Relaxed crystal structures

TiWBC (Cmcm), relaxed in r2SCAN:
{"group": "Cmcm", "cell": {"a": 3.099, "b": 17.364, "c": 3.088}, "sites": [["W", "4c", 0, 0.071, 0.25], ["Ti", "4c", 0, 0.3088, 0.25], ["B", "4c", 0, 0.4688, 0.25], ["C", "4c", 0, 0.1893, 0.25]]}

Ti4Ta2Ga3C4 (P-6m2), relaxed in r2SCAN:
{"group": "P-6m2", "cell": {"a": 3.111, "c": 20.723}, "sites": [["Ga", "1a", 0, 0, 0], ["Ti", "2h", "1/3", "2/3", 0.1041], ["C", "2i", "2/3", "1/3", 0.1559], ["Ta", "2g", 0, 0, 0.2201], ["C", "2h", "1/3", "2/3", 0.2847], ["Ti", "2i", "2/3", "1/3", 0.3361], ["Ga", "2g", 0, 0, 0.4405]]}

Ti2TaC2Sb2 (R-3m), relaxed in r2SCAN:
{"group": "R-3m", "cell": {"a": 3.179, "c": 40.65}, "sites": [["Ta", "3a", 0, 0, 0], ["C", "6c", 0, 0, 0.3011], ["Ti", "6c", 0, 0, 0.3916], ["Sb", "6c", 0, 0, 0.1156]]}

Ti8Ta4Sn5C8 (P-6m2), relaxed in r2SCAN:
{"group": "P-6m2", "cell": {"a": 3.17, "c": 40.265}, "sites": [["Sn", "1a", 0, 0, 0], ["Ti", "2h", "1/3", "2/3", 0.0574], ["C", "2i", "2/3", "1/3", 0.0838], ["Ta", "2g", 0, 0, 0.1163], ["C", "2h", "1/3", "2/3", 0.1489], ["Ti", "2i", "2/3", "1/3", 0.1753], ["Sn", "2g", 0, 0, 0.2326], ["Ti", "2i", "2/3", "1/3", 0.2899], ["C", "2h", "1/3", "2/3", 0.3164], ["Ta", "2g", 0, 0, 0.349], ["C", "2i", "2/3", "1/3", 0.3815], ["Ti", "2h", "1/3", "2/3", 0.4082], ["Sn", "2g", 0, 0, 0.4642]]}

Ti6Ta3Au4C6 (R-3m), relaxed in r2SCAN:
{"group": "R-3m", "cell": {"a": 3.122, "c": 89.406}, "sites": [["Ta", "3a", 0, 0, 0], ["C", "6c", 0, 0, 0.3482], ["Ti", "6c", 0, 0, 0.6936], ["Au", "6c", 0, 0, 0.0516], ["Ti", "6c", 0, 0, 0.7429], ["C", "6c", 0, 0, 0.4216], ["Ta", "6c", 0, 0, 0.1032], ["C", "6c", 0, 0, 0.7848], ["Ti", "6c", 0, 0, 0.4634], ["Au", "6c", 0, 0, 0.1537]]}

Ti2TaPtC2Bi (P2/m), relaxed in r2SCAN:
{"group": "P2/m", "cell": {"a": 5.4, "b": 3.145, "c": 12.574, "beta": 102.66}, "sites": [["Ta", "1a", 0, 0, 0], ["Ta", "1e", 0.5, 0.5, 0], ["C", "2m", 0.3901, 0, 0.1088], ["C", "2n", 0.8887, 0.5, 0.1077], ["Ti", "2m", 0.7699, 0, 0.1934], ["Ti", "2n", 0.2629, 0.5, 0.1968], ["Pt", "2m", 0.1823, 0, 0.3598], ["Bi", "2n", 0.7036, 0.5, 0.3962]]}

Ti4Ta2Ge3C4 (P-6m2), relaxed in r2SCAN:
{"group": "P-6m2", "cell": {"a": 3.118, "c": 20.217}, "sites": [["Ge", "1a", 0, 0, 0], ["Ti", "2h", "1/3", "2/3", 0.1011], ["C", "2i", "2/3", "1/3", 0.1561], ["Ta", "2g", 0, 0, 0.2212], ["C", "2h", "1/3", "2/3", 0.2869], ["Ti", "2i", "2/3", "1/3", 0.3417], ["Ge", "2g", 0, 0, 0.44]]}

Ti6Ta3Au4C6H (R3m), relaxed in r2SCAN:
{"group": "R3m", "cell": {"a": 3.118, "c": 90.714}, "sites": [["Ta", "3a", 0, 0, 0], ["C", "3a", 0, 0, 0.348], ["C", "3a", 0, 0, 0.652], ["Ti", "3a", 0, 0, 0.6933], ["Ti", "3a", 0, 0, 0.3067], ["Au", "3a", 0, 0, 0.0509], ["Au", "3a", 0, 0, 0.9491], ["Ti", "3a", 0, 0, 0.7417], ["Ti", "3a", 0, 0, 0.2582], ["C", "3a", 0, 0, 0.4203], ["C", "3a", 0, 0, 0.5796], ["Ta", "3a", 0, 0, 0.1018], ["Ta", "3a", 0, 0, 0.8983], ["C", "3a", 0, 0, 0.7829], ["C", "3a", 0, 0, 0.2169], ["Ti", "3a", 0, 0, 0.4616], ["Ti", "3a", 0, 0, 0.5383], ["Au", "3a", 0, 0, 0.1569], ["Au", "3a", 0, 0, 0.8485], ["H", "3a", 0, 0, 0.1371]]}

Ti6Ta3Au4C6 (R3m), relaxed in r2SCAN:
{"group": "R3m", "cell": {"a": 3.117, "c": 89.843}, "sites": [["Au", "3a", 0, 0, 0], ["Ti", "3a", 0, 0, 0.6901], ["C", "3a", 0, 0, 0.3692], ["Ta", "3a", 0, 0, 0.0505], ["C", "3a", 0, 0, 0.7317], ["Ta", "3a", 0, 0, 0.413], ["C", "3a", 0, 0, 0.0943], ["Ti", "3a", 0, 0, 0.7734], ["Au", "3a", 0, 0, 0.4644], ["Ti", "3a", 0, 0, 0.1557], ["C", "3a", 0, 0, 0.8352], ["Ti", "3a", 0, 0, 0.5146], ["Au", "3a", 0, 0, 0.2059], ["Ti", "3a", 0, 0, 0.8971], ["C", "3a", 0, 0, 0.5757], ["Ta", "3a", 0, 0, 0.2572], ["C", "3a", 0, 0, 0.9387], ["Ti", "3a", 0, 0, 0.6173], ["Au", "3a", 0, 0, 0.3076]]}
